Relaxed structures: P4/nmm Ba2OTe(001) on Pm-3m Ca3BiN(100)

2 cells of Ba2OTe(001) on 2 of Ca3BiN(100), with [100] along [001]; the film is strained by −3.3% and −3.3% in the plane and +1.5% along its normal. The learned potential PET-MAD placed the film on the substrate, for up to three pairs of terminations. DFT then relaxed up to 6 Å on each side of the interface, with the rest of the substrate held and the rest of the film rigid, and the same atoms of each slab alone.

The interface (16 Ba, 10 Bi, 30 Ca, 10 N, 8 O and 8 Te atoms), relaxed in r2SCAN+rVV10:
82
Lattice="0 4.8769 0 -9.7538 0 0 0 0 57.6" pbc="T T F"
Ca -2.958 4.874 6.886
N -2.409 2.435 6.952
Ca -0.311 2.439 6.958
Bi -9.688 4.876 9.129
Ca -2.73 2.436 9.25
Ca -7.141 2.438 9.393
Bi -4.941 4.874 9.44
Ca -0.027 2.438 11.639
Ca -7.326 0.001 11.735
Ca -2.431 0 11.695
N -7.326 2.437 11.696
Ca -4.856 2.437 11.805
N -2.426 2.437 11.753
Bi -4.877 0 14.153
Bi 0 0 14.153
Ca -7.315 2.438 14.153
Ca -2.438 2.438 14.153
Ca -7.315 0 16.591
Ca -2.438 0 16.591
N -7.315 2.438 16.591
Ca -4.877 2.438 16.591
N -2.438 2.438 16.591
Ca 0 2.438 16.591
Bi -4.877 0 19.029
Bi 0 0 19.029
Ca -7.315 2.438 19.029
Ca -2.438 2.438 19.029
Ca -7.315 0 21.468
Ca -2.438 0 21.468
N -7.315 2.438 21.468
Ca -4.877 2.438 21.468
N -2.438 2.438 21.468
Ca 0 2.438 21.468
Bi -4.877 0 23.906
Bi 0 0 23.906
Ca -7.315 2.438 23.906
Ca -2.438 2.438 23.906
Ca -2.455 0.001 26.311
Ca -9.738 2.439 26.271
Ca -7.317 0.001 26.379
N -7.322 2.44 26.355
Ca -4.914 2.44 26.416
N -2.444 2.439 26.356
Ca -2.29 2.44 28.635
Bi -0.08 0.002 28.69
Ca -7.566 2.442 28.826
Bi -4.826 0.002 28.853
Ca -5.065 2.44 31.052
Ca -7.811 0.006 31.185
N -7.205 2.442 31.24
Te -4.547 0.01 33.779
Ba -2.015 2.449 33.79
Ba -7.086 2.448 33.901
Te -9.427 0.01 34.332
O -2.146 2.45 36.211
O -6.972 2.449 36.463
Ba -2.124 0.012 37.196
Ba -7.029 0.012 37.307
Ba -9.442 2.451 37.259
Ba -4.563 2.452 37.259
O -9.46 0.014 38.199
O -4.583 0.014 38.199
Te -7.021 2.452 40.282
Te -2.144 2.452 40.282
Ba -9.46 0.014 40.652
Ba -4.583 0.014 40.652
Ba -7.022 2.452 43.977
Ba -2.146 2.452 43.977
Te -9.461 0.013 44.348
Te -4.584 0.013 44.348
O -7.022 2.453 46.43
O -2.145 2.453 46.43
Ba -7.022 0.014 47.357
Ba -2.145 0.014 47.357
Ba -9.465 2.454 47.364
Ba -4.588 2.454 47.364
O -9.453 0.018 48.317
O -4.576 0.018 48.317
Te -7.013 2.456 50.354
Te -2.136 2.456 50.354
Ba -9.45 0.018 50.714
Ba -4.573 0.018 50.714

The strained slab of P4/nmm Ba2OTe(001) alone (16 Ba, 8 O and 8 Te atoms), relaxed in r2SCAN+rVV10:
32
Lattice="0 4.8769 0 -9.7538 0 0 0 0 30.24" pbc="T T F"
Ba -7.039 2.458 6.721
Ba -2.162 2.458 6.721
Te -9.479 0.019 7.078
Te -4.602 0.019 7.078
O -7.038 2.46 9.12
O -2.162 2.46 9.12
Ba -7.04 0.021 10.075
Ba -2.163 0.021 10.075
Ba -9.477 2.459 10.075
Ba -4.601 2.459 10.075
O -9.478 0.02 11.005
O -4.601 0.02 11.005
Te -7.038 2.459 13.088
Te -2.162 2.459 13.088
Ba -9.477 0.02 13.458
Ba -4.601 0.02 13.458
Ba -7.04 2.458 16.782
Ba -2.163 2.458 16.782
Te -9.479 0.02 17.154
Te -4.602 0.02 17.154
O -7.04 2.459 19.236
O -2.163 2.459 19.236
Ba -7.04 0.02 20.163
Ba -2.163 0.02 20.163
Ba -9.483 2.46 20.169
Ba -4.606 2.46 20.169
O -9.471 0.024 21.122
O -4.594 0.024 21.122
Te -7.031 2.462 23.16
Te -2.154 2.462 23.16
Ba -9.468 0.024 23.519
Ba -4.591 0.024 23.519

The interface (16 Ba, 10 Bi, 30 Ca, 10 N, 8 O and 8 Te atoms), relaxed in r2SCAN+rVV10:
82
Lattice="0 4.8769 0 -9.7538 0 0 0 0 57.6" pbc="T T F"
Ca -2.229 2.439 6.947
Bi -0.25 4.872 6.915
Ca -7.418 0 9.046
Ca -9.584 2.435 9.086
N -2.609 2.434 9.22
N -7.249 2.434 9.42
Ca -2.311 4.875 9.38
Ca -4.941 2.437 9.564
Ca -7.392 2.436 11.742
Ca -2.379 2.436 11.747
Bi -4.867 4.875 11.754
Bi -0.002 4.875 11.787
Ca -7.315 0 14.183
Ca -2.438 0 14.183
N -7.315 2.438 14.183
Ca -4.877 2.438 14.183
N -2.438 2.438 14.183
Ca 0 2.438 14.183
Bi -4.877 0 16.622
Bi 0 0 16.622
Ca -7.315 2.438 16.622
Ca -2.438 2.438 16.622
Ca -7.315 0 19.06
Ca -2.438 0 19.06
N -7.315 2.438 19.06
Ca -4.877 2.438 19.06
N -2.438 2.438 19.06
Ca 0 2.438 19.06
Bi -4.877 0 21.499
Bi 0 0 21.499
Ca -7.315 2.438 21.499
Ca -2.438 2.438 21.499
Ca -7.315 0 23.937
Ca -2.438 0 23.937
N -7.315 2.438 23.937
Ca -4.877 2.438 23.937
N -2.438 2.438 23.937
Ca 0 2.438 23.937
Bi -4.88 0 26.333
Bi -9.752 0 26.436
Ca -7.316 2.439 26.364
Ca -2.444 2.439 26.352
N -2.391 2.439 28.648
Ca -7.194 0.001 28.665
Ca -0.088 2.439 28.81
Ca -2.559 0.001 28.898
N -7.446 2.439 28.866
Ca -4.713 2.439 28.91
Bi -5.061 0.001 31.057
Ca -7.057 2.439 31.114
Te -0.022 2.439 32.918
Ba -2.652 0.001 33.672
Ba -7.443 0.001 33.993
Te -5.066 2.439 34.603
O -2.457 0.001 36.266
O -7.582 0.001 36.452
Ba -2.614 2.44 37.23
Ba -4.986 0.001 37.271
Ba -7.385 2.44 37.4
Ba -0.172 0.001 37.471
O -4.982 2.44 38.296
O -0.105 2.44 38.296
Te -7.419 0.002 40.379
Te -2.542 0.002 40.379
Ba -4.981 2.44 40.749
Ba -0.104 2.44 40.749
Ba -7.421 0.001 44.073
Ba -2.544 0.001 44.073
Te -4.983 2.44 44.445
Te -0.106 2.44 44.445
O -7.421 0.002 46.527
O -2.544 0.002 46.527
Ba -4.986 0.003 47.461
Ba -0.11 0.003 47.461
Ba -7.42 2.44 47.454
Ba -2.543 2.44 47.454
O -4.975 2.444 48.413
O -0.098 2.444 48.413
Te -7.412 0.005 50.451
Te -2.535 0.005 50.451
Ba -4.972 2.444 50.81
Ba -0.095 2.444 50.81
